Relaxed point defects in Hf4ReOs3 (Im-3m)

Each is one defect in a periodic cell, named by the atoms that it adds and removes. Nearby atoms may have rearranged, and its site needn't be the most stable one. Unless it was free, the lattice is the bulk crystal's, which may come from another functional.

One interstitial O atom (Hf8OOs6Re2), relaxed in r2SCAN with the lattice free:
17
Lattice="-6.476 0 0 -6.476 -6.7244 0.0001 -6.476 0.0001 6.476" pbc="T T T"
Re -12.952 -6.704 0.035
Os -9.713 -3.374 0.035
Os -6.475 -3.413 0.035
Os -3.237 -0.007 0.035
Hf -11.338 -5.051 1.649
Hf -8.089 -5.051 1.649
Hf -8.067 -1.688 1.626
Hf -4.884 -1.688 1.626
O -9.714 -5.054 3.273
Os -12.952 -3.374 3.273
Re -9.713 -3.088 3.273
Os -9.713 -0.295 3.273
Os -6.475 -0.007 3.273
Hf -14.566 -5.051 4.897
Hf -11.338 -5.051 4.897
Hf -11.36 -1.688 4.92
Hf -8.067 -1.688 4.92
